Relaxed structures from a DFT study of Sc(cyclo[C(CH2)CHCHCHCH]) adsorbed on Al/Sc-terminated Al3Sc(111) precovered with 12.1 N per nm²

They can include metastable forms and reference structures, such as a clean host or a free molecule. Learned potentials proposed many of the starting structures, and made any amorphous part.

A slab (Al48C6H6N14Sc17), relaxed in rev-vdW-DF2 with the first 32 atoms held:
91
Lattice="11.5808 0 0 -5.7904 10.0292 0 0 0 25" pbc="T T F"
Sc 0 0 6
Al 2.895 0 6
Sc 5.79 0 6
Al 8.686 0 6
Al -1.448 2.507 6
Al 1.448 2.507 6
Al 4.343 2.507 6
Al 7.238 2.507 6
Sc -2.895 5.015 6
Al 0 5.015 6
Sc 2.895 5.015 6
Al 5.79 5.015 6
Al -4.343 7.522 6
Al -1.448 7.522 6
Al 1.448 7.522 6
Al 4.343 7.522 6
Al 1.448 0.836 8.364
Al 4.343 0.836 8.364
Al 7.238 0.836 8.364
Al 10.133 0.836 8.364
Sc 0 3.343 8.364
Al 2.895 3.343 8.364
Sc 5.79 3.343 8.364
Al 8.686 3.343 8.364
Al -1.448 5.85 8.364
Al 1.448 5.85 8.364
Al 4.343 5.85 8.364
Al 7.238 5.85 8.364
Sc -2.895 8.358 8.364
Al 0 8.358 8.364
Sc 2.895 8.358 8.364
Al 5.79 8.358 8.364
Al 7.211 4.121 10.648
Al 0.025 1.647 10.666
Al 5.739 1.646 10.702
Sc 2.876 1.683 10.74
Al -2.819 6.685 10.665
Al 2.965 6.668 10.74
Al -4.32 9.196 10.714
Al -1.519 9.222 10.692
Al 1.459 9.198 10.71
Sc 8.659 1.647 10.829
Al 4.306 4.147 10.757
Al 1.422 4.234 10.791
Sc 5.893 6.598 10.821
Al 4.441 9.154 10.943
Al -1.412 4.174 11.043
Sc 0.027 6.8 11.027
N 4.367 9.114 12.905
N 8.628 1.688 12.959
N -1.547 4.139 12.971
Al 6.964 2.462 13.11
Al 5.583 4.658 13.082
Sc 8.323 5.218 13.141
N 6.087 6.48 13.228
Al 4.421 7.322 13.2
Sc -0.21 9.742 13.16
Al 2.809 9.944 13.295
Sc 0.232 0.223 13.405
Sc 2.754 4.793 13.361
Al -0.067 5.053 13.447
N -0.062 6.931 13.457
Al 9.746 2.643 14.124
Al 1.585 7.455 14.11
N 5.791 1.548 14.2
N 3.121 6.577 14.156
Al 7.201 7.451 14.348
Al 4.365 2.642 14.425
N 1.535 9.239 14.367
N -0.307 1.748 14.537
N 1.197 4.4 14.522
Al -1.47 7.482 14.519
N -2.915 6.476 14.658
N -4.418 9.18 14.679
Al 1.182 2.655 14.881
Al 2.892 0.027 15.017
N 2.824 1.847 14.979
N -1.268 9.22 15.019
H 7.963 4.04 15.648
Sc 6.306 0.312 15.807
C 8.659 3.191 15.779
H 9.475 3.63 16.392
C 7.969 2.145 16.61
H 9.411 0.435 16.651
C 8.464 0.862 16.983
H 6.092 3.195 17.229
C 6.715 2.3 17.278
C 7.554 0.26 17.899
C 6.468 1.156 18.086
H 1.893 9.325 18.389
H 5.612 1.005 18.743

A slab (Al48C6H6N14Sc17), relaxed in rev-vdW-DF2 with the first 32 atoms held:
91
Lattice="11.5808 0 0 -5.7904 10.0292 0 0 0 25" pbc="T T F"
Sc 0 0 6
Al 2.895 0 6
Sc 5.79 0 6
Al 8.686 0 6
Al -1.448 2.507 6
Al 1.448 2.507 6
Al 4.343 2.507 6
Al 7.238 2.507 6
Sc -2.895 5.015 6
Al 0 5.015 6
Sc 2.895 5.015 6
Al 5.79 5.015 6
Al -4.343 7.522 6
Al -1.448 7.522 6
Al 1.448 7.522 6
Al 4.343 7.522 6
Al 1.448 0.836 8.364
Al 4.343 0.836 8.364
Al 7.238 0.836 8.364
Al 10.133 0.836 8.364
Sc 0 3.343 8.364
Al 2.895 3.343 8.364
Sc 5.79 3.343 8.364
Al 8.686 3.343 8.364
Al -1.448 5.85 8.364
Al 1.448 5.85 8.364
Al 4.343 5.85 8.364
Al 7.238 5.85 8.364
Sc -2.895 8.358 8.364
Al 0 8.358 8.364
Sc 2.895 8.358 8.364
Al 5.79 8.358 8.364
Al 7.211 4.123 10.648
Al 0.025 1.647 10.666
Al 5.738 1.648 10.703
Sc 2.876 1.683 10.74
Al -2.82 6.686 10.665
Al 2.965 6.669 10.74
Al -4.321 9.196 10.714
Al -1.519 9.222 10.692
Al 1.459 9.199 10.709
Sc 8.658 1.649 10.828
Al 4.306 4.148 10.758
Al 1.423 4.234 10.791
Sc 5.893 6.599 10.822
Al 4.44 9.155 10.944
Al -1.413 4.175 11.04
Sc 0.026 6.801 11.029
N 4.368 9.115 12.906
N 8.627 1.69 12.957
N -1.544 4.139 12.966
Al 6.963 2.464 13.113
Al 5.583 4.658 13.081
Sc 8.324 5.216 13.143
N 6.086 6.481 13.23
Al 4.422 7.324 13.203
Sc -0.211 9.752 13.161
Al 2.809 9.945 13.29
Sc 0.233 0.223 13.405
Sc 2.755 4.793 13.361
Al -0.065 5.052 13.445
N -0.062 6.928 13.453
Al 9.749 2.645 14.119
Al 1.584 7.457 14.102
N 5.793 1.554 14.208
N 3.119 6.579 14.155
Al 7.203 7.452 14.349
Al 4.366 2.646 14.437
N 1.532 9.241 14.36
N -0.306 1.749 14.535
N 1.198 4.399 14.521
Al -1.468 7.483 14.514
N -2.912 6.477 14.656
N -4.417 9.18 14.68
Al 1.183 2.654 14.882
Al 2.893 0.027 15.02
N 2.826 1.847 14.987
N -1.267 9.22 15.018
H 7.95 4.037 15.636
Sc 6.311 0.309 15.807
C 8.656 3.196 15.77
H 9.465 3.646 16.384
H 9.429 0.441 16.607
C 7.977 2.142 16.602
C 8.484 0.859 16.958
C 6.732 2.285 17.29
H 6.104 3.176 17.257
C 7.592 0.244 17.883
C 6.503 1.133 18.092
H 1.944 9.306 18.362
H 5.66 0.973 18.762

A slab (Al48C6H6N14Sc17), relaxed in rev-vdW-DF2 with the first 32 atoms held:
91
Lattice="11.5808 0 0 -5.7904 10.0292 0 0 0 25" pbc="T T F"
Sc 0 0 6
Al 2.895 0 6
Sc 5.79 0 6
Al 8.686 0 6
Al -1.448 2.507 6
Al 1.448 2.507 6
Al 4.343 2.507 6
Al 7.238 2.507 6
Sc -2.895 5.015 6
Al 0 5.015 6
Sc 2.895 5.015 6
Al 5.79 5.015 6
Al -4.343 7.522 6
Al -1.448 7.522 6
Al 1.448 7.522 6
Al 4.343 7.522 6
Al 1.448 0.836 8.364
Al 4.343 0.836 8.364
Al 7.238 0.836 8.364
Al 10.133 0.836 8.364
Sc 0 3.343 8.364
Al 2.895 3.343 8.364
Sc 5.79 3.343 8.364
Al 8.686 3.343 8.364
Al -1.448 5.85 8.364
Al 1.448 5.85 8.364
Al 4.343 5.85 8.364
Al 7.238 5.85 8.364
Sc -2.895 8.358 8.364
Al 0 8.358 8.364
Sc 2.895 8.358 8.364
Al 5.79 8.358 8.364
Al -1.411 4.237 10.648
Al 7.296 4.175 10.625
Al 2.873 6.682 10.634
Al 4.317 9.239 10.639
Al 0.032 1.673 10.677
Al 4.373 4.093 10.735
Sc 5.745 6.692 10.723
Sc 2.922 1.601 10.758
Al 5.883 1.613 10.757
Al -1.373 9.195 10.773
Sc 8.766 1.737 10.928
Al 1.417 4.161 10.883
Sc 0.035 6.738 10.887
Al 1.512 9.212 10.892
Al -2.908 6.745 10.963
Al -4.375 9.174 10.97
N 4.556 3.95 12.703
N 1.335 4.14 12.909
N 5.671 6.629 12.888
N -2.964 6.72 12.934
Al 4.173 7.702 12.928
N -4.47 9.161 12.941
N 2.913 1.611 12.982
Al 6.082 4.865 12.994
Sc 11.197 0.211 13.14
Sc 8.811 4.725 13.069
Sc 3.044 5.2 13.069
Al 4.581 2.205 13.153
N 0.042 6.774 13.172
Al 1.333 2.392 13.308
Al -1.485 7.717 13.335
Al 2.543 10.018 13.275
N 8.873 1.768 13.409
Al 7.158 2.499 13.403
Al -2.926 9.928 13.467
Al -0.072 5.029 13.577
Al 1.488 7.724 13.603
Al 7.081 7.473 13.732
N 3.024 6.871 14.227
N 0.155 1.634 14.438
N 5.815 1.804 14.412
Al -1.358 2.571 14.401
N -1.427 4.343 14.514
N -1.657 9.127 14.46
N 1.647 9.216 14.748
Sc 5.676 0.063 15.284
Sc 3.394 8.348 15.601
C 6.997 7.385 15.741
H 7.202 6.327 15.992
H -3.704 7.95 16.1
H 0.174 0.043 16.452
C 5.786 7.837 16.495
C 5.428 9.19 16.799
H 4.817 5.924 17.12
C 4.829 7.013 17.15
C 4.316 9.187 17.688
C 3.929 7.835 17.892
H 9.644 0.035 18.138
H 3.127 7.483 18.54

A slab (Al48C6H6N14Sc17), relaxed in rev-vdW-DF2 with the first 32 atoms held:
91
Lattice="11.5808 0 0 -5.7904 10.0292 0 0 0 25" pbc="T T F"
Sc 0 0 6
Al 2.895 0 6
Sc 5.79 0 6
Al 8.686 0 6
Al -1.448 2.507 6
Al 1.448 2.507 6
Al 4.343 2.507 6
Al 7.238 2.507 6
Sc -2.895 5.015 6
Al 0 5.015 6
Sc 2.895 5.015 6
Al 5.79 5.015 6
Al -4.343 7.522 6
Al -1.448 7.522 6
Al 1.448 7.522 6
Al 4.343 7.522 6
Al 1.448 0.836 8.364
Al 4.343 0.836 8.364
Al 7.238 0.836 8.364
Al 10.133 0.836 8.364
Sc 0 3.343 8.364
Al 2.895 3.343 8.364
Sc 5.79 3.343 8.364
Al 8.686 3.343 8.364
Al -1.448 5.85 8.364
Al 1.448 5.85 8.364
Al 4.343 5.85 8.364
Al 7.238 5.85 8.364
Sc -2.895 8.358 8.364
Al 0 8.358 8.364
Sc 2.895 8.358 8.364
Al 5.79 8.358 8.364
Al -0.02 1.727 10.646
Al 4.326 9.234 10.64
Al 5.808 1.586 10.687
Sc 8.693 1.677 10.722
Al -1.433 4.171 10.705
Al 1.502 4.189 10.7
Al 7.291 4.191 10.687
Al 2.897 6.717 10.652
Al 4.404 4.116 10.778
Sc 5.75 6.696 10.796
Al -1.41 9.156 10.823
Al 1.453 9.211 10.788
Sc 2.88 1.664 10.908
Sc 0.062 6.656 10.914
Al -4.339 9.185 10.899
Al -2.88 6.664 11.07
N 4.583 3.926 12.729
N -4.437 9.149 12.842
N 5.57 6.621 12.987
N -2.973 6.691 13.029
Al 4.221 7.886 12.991
Sc 11.357 0.367 13.061
Al 4.726 2.161 13.125
Sc 3.052 5.193 13.096
N 2.974 1.627 13.19
Al 6.046 4.881 13.176
N 0.172 6.628 13.236
Al 1.608 7.809 13.18
Al -2.837 9.862 13.347
Al 7.553 0.698 13.36
Sc -2.701 4.692 13.386
Al -1.401 7.575 13.36
Al 7.051 7.509 13.764
Al 1.676 2.53 14.1
Al 0.248 5.069 14.196
N 5.984 1.546 14.324
N 1.853 4.295 14.398
N -1.661 9.012 14.444
N 7.192 4.368 14.458
N 1.558 9.145 14.46
N 0.231 1.563 14.609
N -1.263 4.304 14.742
N 8.746 1.564 14.895
Al -1.246 2.527 14.908
Al 7.265 2.69 14.974
Sc -0.134 9.819 15.326
Sc 3.423 9.474 15.357
C 6.803 7.774 15.749
H 4.222 6.291 15.82
H -4.052 8.538 16.078
H 7.141 6.814 16.184
C 4.292 7.261 16.312
C 5.456 8.098 16.32
C 5.127 9.215 17.148
C 3.304 7.817 17.166
H 0.007 0.017 17.358
H 2.339 7.368 17.398
C 3.818 9.038 17.684
H 3.324 9.697 18.397

A slab (Al48C6H6N14Sc17), relaxed in rev-vdW-DF2 with the first 32 atoms held:
91
Lattice="11.5808 0 0 -5.7904 10.0292 0 0 0 25" pbc="T T F"
Sc 0 0 6
Al 2.895 0 6
Sc 5.79 0 6
Al 8.686 0 6
Al -1.448 2.507 6
Al 1.448 2.507 6
Al 4.343 2.507 6
Al 7.238 2.507 6
Sc -2.895 5.015 6
Al 0 5.015 6
Sc 2.895 5.015 6
Al 5.79 5.015 6
Al -4.343 7.522 6
Al -1.448 7.522 6
Al 1.448 7.522 6
Al 4.343 7.522 6
Al 1.448 0.836 8.364
Al 4.343 0.836 8.364
Al 7.238 0.836 8.364
Al 10.133 0.836 8.364
Sc 0 3.343 8.364
Al 2.895 3.343 8.364
Sc 5.79 3.343 8.364
Al 8.686 3.343 8.364
Al -1.448 5.85 8.364
Al 1.448 5.85 8.364
Al 4.343 5.85 8.364
Al 7.238 5.85 8.364
Sc -2.895 8.358 8.364
Al 0 8.358 8.364
Sc 2.895 8.358 8.364
Al 5.79 8.358 8.364
Al -1.423 4.224 10.639
Al 7.247 4.188 10.62
Al 2.9 6.686 10.627
Al 5.858 1.615 10.735
Al -0.009 1.661 10.68
Al 4.301 9.255 10.658
Sc 2.952 1.602 10.762
Al 1.452 4.14 10.764
Al 4.419 4.104 10.819
Sc 0.066 6.741 10.809
Sc 5.756 6.703 10.781
Al -1.373 9.174 10.759
Al -2.888 6.728 10.947
Al -4.363 9.187 10.925
Al 1.498 9.23 10.921
Sc 8.716 1.762 10.971
N 1.32 3.983 12.751
N 4.507 4.015 12.819
N -2.938 6.663 12.918
N 5.717 6.728 12.934
Al 4.146 7.693 12.936
N -4.378 9.186 12.885
N 3.018 1.591 12.97
Sc 8.608 4.65 13.049
Al -0.248 4.828 13.02
Sc 2.887 5.193 13.029
N 0.089 6.614 13.146
Sc 11.26 0.14 13.174
Al 4.69 2.233 13.16
Al 8.266 0.055 13.308
Al -1.424 7.585 13.294
Al -2.734 9.859 13.253
Al 1.445 2.318 13.379
Al 5.855 5.011 13.434
N 8.716 1.858 13.579
Al 1.46 7.687 13.599
Al 7.175 7.528 13.741
Al -1.303 2.691 14.149
N 3.012 6.844 14.217
N 0.134 1.661 14.411
Al 7.191 2.572 14.362
N 7.193 4.354 14.417
N -1.626 8.996 14.397
N 5.666 1.695 14.602
N 1.613 9.181 14.747
Sc -0.19 9.925 15.36
Sc 3.38 8.33 15.586
C 7.072 7.594 15.752
H 7.412 6.594 16.073
H -3.721 8.306 16.052
H 0.052 0.146 16.526
C 5.81 7.935 16.481
C 5.358 9.248 16.83
H 4.964 5.938 17.02
C 4.9 7.024 17.088
C 4.241 9.138 17.706
C 3.942 7.756 17.853
H 3.718 9.966 18.185
H 3.16 7.327 18.479

A slab (Al48N14Sc16), relaxed in rev-vdW-DF2 with the first 32 atoms held:
78
Lattice="11.5808 0 0 -5.7904 10.0292 0 0 0 25" pbc="T T F"
Sc 0 0 6
Al 2.895 0 6
Sc 5.79 0 6
Al 8.686 0 6
Al -1.448 2.507 6
Al 1.448 2.507 6
Al 4.343 2.507 6
Al 7.238 2.507 6
Sc -2.895 5.015 6
Al 0 5.015 6
Sc 2.895 5.015 6
Al 5.79 5.015 6
Al -4.343 7.522 6
Al -1.448 7.522 6
Al 1.448 7.522 6
Al 4.343 7.522 6
Al 1.448 0.836 8.364
Al 4.343 0.836 8.364
Al 7.238 0.836 8.364
Al 10.133 0.836 8.364
Sc 0 3.343 8.364
Al 2.895 3.343 8.364
Sc 5.79 3.343 8.364
Al 8.686 3.343 8.364
Al -1.448 5.85 8.364
Al 1.448 5.85 8.364
Al 4.343 5.85 8.364
Al 7.238 5.85 8.364
Sc -2.895 8.358 8.364
Al 0 8.358 8.364
Sc 2.895 8.358 8.364
Al 5.79 8.358 8.364
Al 2.902 6.676 10.605
Al 4.342 9.252 10.649
Al 5.819 1.594 10.737
Al -0.022 1.714 10.698
Al -1.417 4.169 10.684
Al 1.475 4.162 10.669
Al 7.275 4.186 10.698
Sc 5.746 6.675 10.693
Sc 8.699 1.7 10.778
Al 4.402 4.106 10.789
Al -1.395 9.169 10.817
Sc 2.879 1.666 10.926
Al -2.856 6.639 10.933
Sc 0.089 6.652 10.939
Al -4.381 9.228 10.92
Al 1.468 9.237 10.853
N 4.515 3.988 12.755
Al 4.132 7.771 12.832
N -2.808 6.672 12.902
N 5.625 6.697 12.946
N -4.442 9.242 12.935
Sc 2.858 5.124 13.031
Sc 11.231 0.343 13.159
N 2.964 1.662 13.223
Al 4.704 2.215 13.16
Al 5.962 4.943 13.214
N 0.218 6.611 13.237
Al 7.203 7.48 13.245
Al -1.315 7.644 13.349
Al 1.627 7.812 13.341
Sc 8.865 4.659 13.384
Al 7.53 0.596 13.485
Al -2.837 9.914 13.456
N 8.726 1.917 14.109
Al 1.631 2.53 14.121
Al 0.206 5.1 14.284
N 5.938 1.584 14.37
N 1.789 4.285 14.459
N 7.14 4.536 14.483
N -1.722 8.976 14.517
N 1.42 9.139 14.535
N 0.189 1.575 14.626
Al -1.286 2.574 14.777
Al 7.229 2.8 14.752
N -1.315 4.363 14.8
Sc -0.175 9.846 15.392
